Relaxed surfaces of TlGeAsO6 (P312)

Miller indices refer to the conventional cell with roughly a = 4.9 Å, c = 4.7 Å. A slab's termination, or an adsorbate's site, needn't be the most stable one. Unless it was free, the lattice is the bulk crystal's, which may come from another functional.

A (11-22) slab (7 As, 7 Ge, 42 O and 7 Tl atoms), relaxed in r2SCAN+rVV10:
63
Lattice="6.8161 0 0 0 8.5137 0 0 0 28.1908" pbc="T T F"
O 4.899 8.332 8.139
O 1.141 6.62 8.515
Tl 2.996 7.595 8.489
O 0.503 0.523 8.595
O 5.352 2.734 8.846
O 5.296 5.878 8.904
Ge 6.327 7.406 8.869
O 1.317 3.065 9.067
As 0.023 2.013 9.228
O 3.71 4.41 10.352
O 3.498 1.643 10.607
As 4.917 5.779 10.648
O 3.508 6.948 10.563
Ge 4.782 2.935 10.652
O 6.192 7.212 10.715
Tl 1.487 4.408 10.763
O 6.352 1.765 10.877
O 6.046 4.413 10.995
O 1.954 0.118 12.061
As 3.125 1.522 12.344
O 1.764 2.749 12.283
O 1.708 5.942 12.289
Ge 3.138 7.203 12.365
Tl 6.526 0.088 12.46
O 4.461 2.787 12.508
O 4.551 5.954 12.451
O 4.281 0.128 12.696
O 0.206 4.382 13.806
O 6.786 1.652 14.034
O 0.017 6.981 14.008
Ge 1.362 2.909 14.095
Tl 4.77 4.358 14.095
As 1.362 5.753 14.095
O 2.755 1.652 14.156
O 2.707 6.981 14.183
O 2.519 4.382 14.385
O 5.259 0.128 15.495
Tl 3.015 0.088 15.731
O 5.08 2.787 15.683
O 4.99 5.954 15.74
As 6.416 1.522 15.847
Ge 6.403 7.203 15.826
O 0.961 2.749 15.908
O 1.016 5.942 15.902
O 0.771 0.118 16.129
O 3.495 4.413 17.196
O 3.189 1.765 17.314
Tl 1.238 4.408 17.428
Ge 4.759 2.935 17.538
As 4.623 5.779 17.543
O 3.348 7.212 17.476
O 6.043 1.643 17.584
O 6.032 6.948 17.628
O 5.83 4.41 17.839
As 2.701 2.013 18.963
O 1.408 3.065 19.124
O 4.188 2.734 19.345
O 4.245 5.878 19.287
Ge 3.214 7.406 19.322
O 2.222 0.523 19.596
O 1.584 6.62 19.675
Tl 6.545 7.595 19.702
O 4.641 8.332 20.052

A (10-12) slab (5 As, 5 Ge, 30 O and 5 Tl atoms), relaxed in r2SCAN+rVV10 with the first 15 atoms held:
45
Lattice="4.9154 0 0 0 9.7356 0 0 0 24.4515" pbc="T T F"
O 1.513 0.591 10.582
Ge 2.458 2.195 10.865
O 3.082 3.961 11.057
O 4.291 8.979 11.329
As 0 0.954 11.553
O 0.889 2.53 11.851
O 1.568 7.549 12.123
Tl 0 4.581 12.241
O 3.402 1.585 12.375
O 3.971 6.604 12.647
Ge 0 8.208 12.929
O 0.624 0.238 13.122
O 1.834 5.257 13.394
As 2.458 6.967 13.618
O 3.347 8.543 13.916
O 4.552 7.036 7.094
O 0.465 0.245 7.296
O 1.626 5.205 7.914
As 4.646 8.549 7.904
Tl 0.035 2.211 8.261
O 4.04 4.219 8.364
O 3.137 9.061 8.408
Ge 0.113 5.901 8.638
O 1.932 2.885 9.183
O 0.611 7.747 9.182
As 2.478 4.666 9.4
O 3.44 6.181 9.606
O 4.016 1.505 10.072
O 0.976 5.27 10.236
Tl 2.484 8.234 10.307
O 4.003 3.882 14.226
Tl 2.428 0.935 14.295
O 0.942 7.597 14.388
O 1.44 2.99 14.835
Ge 2.448 4.522 15.101
O 3.034 6.316 15.232
O 4.296 1.485 15.299
As 4.824 3.231 15.815
O 1.804 0.009 16.078
O 0.86 4.947 16.125
Tl 0.044 6.977 16.314
Ge 0.279 0.59 16.622
O 3.383 3.896 16.561
O 4.434 8.823 17.22
O 0.459 2.271 17.283

A (2-1-12) slab (7 As, 7 Ge, 42 O and 7 Tl atoms), relaxed in r2SCAN+rVV10:
63
Lattice="6.8161 0 0 0 8.5137 0 0 0 26.9587" pbc="T T F"
O 6.462 8.483 7.292
O 1.67 1.664 8.016
O 1.542 6.806 8.02
Tl 3.046 0.014 8.374
Ge 6.795 1.344 8.474
As 6.747 7.209 8.488
O 4.902 1.607 8.646
O 4.887 6.946 8.59
O 4.505 4.218 8.849
O 6.707 2.805 9.618
O 6.69 5.779 9.611
O 0.14 8.483 9.726
As 4.84 2.885 9.953
Ge 4.825 5.634 9.953
Tl 1.476 4.263 10.117
O 3.037 2.665 10.332
O 2.988 5.869 10.371
O 2.854 8.476 10.609
O 5.113 4.226 11.206
O 4.952 1.631 11.336
O 4.893 6.913 11.376
Ge 3.125 1.434 11.735
As 3.116 7.081 11.745
Tl 6.449 0.003 11.888
O 1.279 1.596 12.128
O 1.318 6.946 12.094
O 1.079 4.222 12.324
O 3.44 8.485 12.904
O 3.162 2.676 13.145
O 3.202 5.864 13.107
As 1.362 2.824 13.479
Tl 4.77 4.249 13.479
Ge 1.362 5.679 13.479
O 6.378 2.676 13.814
O 6.339 5.864 13.852
O 6.101 8.485 14.055
O 1.646 4.222 14.634
O 1.445 1.596 14.831
O 1.407 6.946 14.865
Tl 3.092 0.003 15.07
Ge 6.416 1.434 15.223
As 6.424 7.081 15.214
O 4.589 1.631 15.623
O 4.648 6.913 15.583
O 4.427 4.226 15.753
O 6.687 8.476 16.349
O 6.503 2.665 16.627
O 6.553 5.869 16.587
Tl 1.249 4.263 16.842
As 4.7 2.885 17.006
Ge 4.715 5.634 17.006
O 2.584 8.483 17.233
O 2.833 2.805 17.341
O 2.851 5.779 17.347
O 5.035 4.218 18.109
O 4.638 1.607 18.313
O 4.653 6.946 18.368
Ge 2.746 1.344 18.484
As 2.793 7.209 18.471
Tl 6.495 0.014 18.585
O 1.054 1.664 18.943
O 1.182 6.806 18.939
O 3.079 8.483 19.666

A (0001) slab (6 As, 6 Ge, 36 O and 6 Tl atoms), relaxed in r2SCAN+rVV10:
54
Lattice="4.9154 0 0 0 8.5137 0 0 0 28.5661" pbc="T T F"
Tl 4.907 8.496 8.034
O 2.019 0.026 8.341
O 3.899 1.739 8.403
O 3.903 6.744 8.381
O 1.53 2.614 8.527
O 1.441 5.874 8.516
O 4.259 4.282 8.601
As 2.435 1.5 9.53
Ge 0.024 2.904 9.527
As 0.007 5.601 9.508
Ge 2.42 7.019 9.527
O 3.152 0.034 10.394
O 0.881 1.455 10.505
O 0.805 7.04 10.487
O 3.366 2.615 10.598
O 3.416 5.875 10.592
O 0.655 4.298 10.655
Tl 2.495 4.27 11.903
Tl 4.88 8.501 11.96
O 1.851 0.031 13.25
O 3.974 1.572 13.255
O 1.577 2.654 13.25
O 4.284 4.288 13.267
O 1.506 5.835 13.263
O 4.013 6.9 13.27
As 2.457 1.418 14.277
Ge 0.013 2.837 14.274
As 0.001 5.675 14.289
Ge 2.445 7.094 14.292
O 3.089 0.031 15.299
O 0.952 1.578 15.304
O 3.36 2.643 15.296
O 0.607 4.287 15.316
O 3.399 5.829 15.311
O 0.881 6.911 15.316
Tl 2.493 4.244 16.606
Tl 4.878 0.014 16.663
O 1.803 0.041 17.911
O 3.958 1.618 17.974
O 4.007 6.871 17.968
O 1.653 2.783 18.079
O 1.576 5.712 18.062
O 4.221 4.291 18.172
Ge 0.038 2.763 19.039
As 0.023 5.757 19.036
Ge 2.434 7.161 19.039
As 2.451 1.344 19.058
O 3.114 0.026 19.966
O 0.928 6.87 20.039
O 1.016 1.617 20.051
O 3.47 2.487 20.185
O 0.439 4.283 20.225
O 3.474 5.996 20.164
Tl 2.467 4.239 20.533

A (11-22) slab (10 As, 10 Ge, 60 O and 10 Tl atoms), relaxed in r2SCAN+rVV10 with the first 36 atoms held:
90
Lattice="6.8161 0 0 0 8.5137 0 0 0 33.2987" pbc="T T F"
O 0.202 4.289 13.788
O 6.787 1.572 14.011
O 0.011 6.91 13.972
Ge 1.362 2.838 14.095
Tl 4.77 4.257 14.095
As 1.362 5.676 14.095
O 2.753 1.572 14.18
O 2.714 6.91 14.218
O 2.522 4.289 14.402
O 5.246 0.032 15.491
O 5.055 2.653 15.675
O 5.015 5.829 15.713
Tl 2.998 0 15.798
As 6.406 1.419 15.798
Ge 6.406 7.095 15.798
O 0.941 2.653 15.921
O 0.981 5.829 15.883
O 0.75 0.032 16.105
O 3.474 4.289 17.194
O 3.242 1.572 17.416
O 3.282 6.91 17.378
Ge 4.634 2.838 17.501
Tl 1.226 4.257 17.501
As 4.634 5.676 17.501
O 6.025 1.572 17.586
O 5.985 6.91 17.624
O 5.794 4.289 17.808
O 1.701 0.032 18.896
O 1.51 2.653 19.08
O 1.47 5.829 19.119
Tl 6.269 0 19.203
As 2.861 1.419 19.203
Ge 2.861 7.095 19.203
O 4.213 2.653 19.326
O 4.252 5.829 19.288
O 4.021 0.032 19.51
O 4.897 8.243 8.136
O 1.136 6.528 8.511
Tl 2.996 7.499 8.497
O 0.499 0.435 8.599
O 5.348 2.646 8.85
O 5.279 5.792 8.904
Ge 6.322 7.315 8.862
O 1.314 2.981 9.07
As 0.022 1.927 9.229
O 3.705 4.326 10.363
O 3.503 1.557 10.625
O 3.509 6.87 10.578
Ge 4.78 2.85 10.658
As 4.911 5.697 10.652
O 6.197 7.12 10.707
Tl 1.483 4.322 10.772
O 6.356 1.684 10.881
O 6.043 4.33 10.993
O 1.964 0.034 12.08
O 1.772 2.666 12.288
O 1.729 5.858 12.303
Tl 6.534 -0.001 12.436
As 3.13 1.437 12.366
Ge 3.153 7.124 12.393
O 4.468 2.703 12.519
O 4.558 5.87 12.459
O 4.293 0.049 12.71
O 6.747 4.306 20.589
O 6.482 1.614 20.84
O 6.572 6.96 20.78
Ge 1.071 2.867 20.905
Tl 4.505 4.256 20.862
As 1.094 5.693 20.933
O 2.494 1.601 20.996
O 2.451 6.923 21.011
O 2.26 4.29 21.219
O 4.997 0.073 22.306
O 4.684 5.941 22.418
Tl 2.741 0.065 22.526
As 6.128 1.44 22.646
O 4.843 2.863 22.592
Ge 6.26 7.107 22.641
O 0.714 2.614 22.721
O 0.721 5.814 22.674
O 0.518 0.069 22.935
As 4.202 6.184 24.07
O 2.909 7.238 24.229
O 5.76 1.536 24.394
Ge 4.717 3.058 24.437
O 5.691 6.903 24.449
O 3.724 4.692 24.7
O 3.088 2.271 24.788
Tl 1.227 3.242 24.802
O 6.143 3.986 25.163

A (2-1-12) slab (10 As, 10 Ge, 60 O and 10 Tl atoms), relaxed in r2SCAN+rVV10 with the first 36 atoms held:
90
Lattice="6.8161 0 0 0 8.5137 0 0 0 32.0666" pbc="T T F"
O 3.395 8.482 12.948
O 3.203 5.861 13.132
O 3.164 2.685 13.17
As 1.362 2.838 13.479
Tl 4.77 4.257 13.479
Ge 1.362 5.676 13.479
O 6.377 2.685 13.788
O 6.337 5.861 13.827
O 6.146 8.482 14.011
O 1.622 4.225 14.651
O 1.431 1.604 14.835
O 1.391 6.942 14.873
Tl 2.998 0 15.182
Ge 6.406 1.419 15.182
As 6.406 7.095 15.182
O 4.565 1.604 15.529
O 4.605 6.942 15.491
O 4.373 4.225 15.713
O 6.666 8.482 16.353
O 6.475 5.861 16.537
O 6.435 2.685 16.575
As 4.634 2.838 16.885
Tl 1.226 4.257 16.885
Ge 4.634 5.676 16.885
O 2.832 2.685 17.194
O 2.792 5.861 17.232
O 2.601 8.482 17.416
O 4.894 4.225 18.056
O 4.702 1.604 18.24
O 4.663 6.942 18.278
Tl 6.269 0 18.587
Ge 2.861 1.419 18.587
As 2.861 7.095 18.587
O 1.02 1.604 18.935
O 1.06 6.942 18.896
O 0.829 4.225 19.119
O 6.46 8.487 7.293
O 1.671 1.671 8.016
O 1.544 6.806 8.019
Tl 3.042 0.02 8.395
Ge 6.795 1.351 8.472
As 6.748 7.208 8.485
O 4.889 6.951 8.603
O 4.903 1.606 8.66
O 4.504 4.221 8.864
O 6.71 2.806 9.625
O 6.693 5.784 9.618
O 0.157 8.486 9.716
As 4.841 2.886 9.968
Ge 4.826 5.639 9.968
Tl 1.488 4.266 10.113
O 3.045 2.664 10.355
O 2.995 5.874 10.392
O 2.864 8.48 10.628
O 5.123 4.229 11.216
O 4.958 1.631 11.356
O 4.897 6.919 11.397
Ge 3.133 1.428 11.769
As 3.122 7.092 11.775
Tl 6.47 0.006 11.856
O 1.285 1.609 12.132
O 1.321 6.94 12.097
O 1.094 4.227 12.324
O 3.13 8.484 19.743
O 2.938 5.866 19.934
O 2.903 2.683 19.969
Tl 4.569 4.263 20.21
As 1.101 2.835 20.291
Ge 1.09 5.685 20.298
O 6.142 2.662 20.67
O 6.082 5.888 20.711
O 5.917 8.486 20.85
O 1.36 4.223 21.439
O 1.228 1.617 21.675
O 1.179 6.921 21.711
Tl 2.735 0.009 21.954
Ge 6.213 1.382 22.099
As 6.199 7.143 22.099
O 4.347 1.527 22.448
O 4.066 4.229 22.35
O 4.33 7.063 22.441
O 6.536 8.478 23.202
O 6.137 5.863 23.406
O 6.151 2.695 23.464
As 4.292 2.951 23.582
Ge 4.244 5.608 23.594
Tl 1.182 4.276 23.672
O 2.68 2.549 24.048
O 2.553 5.928 24.05
O 4.579 4.23 24.774
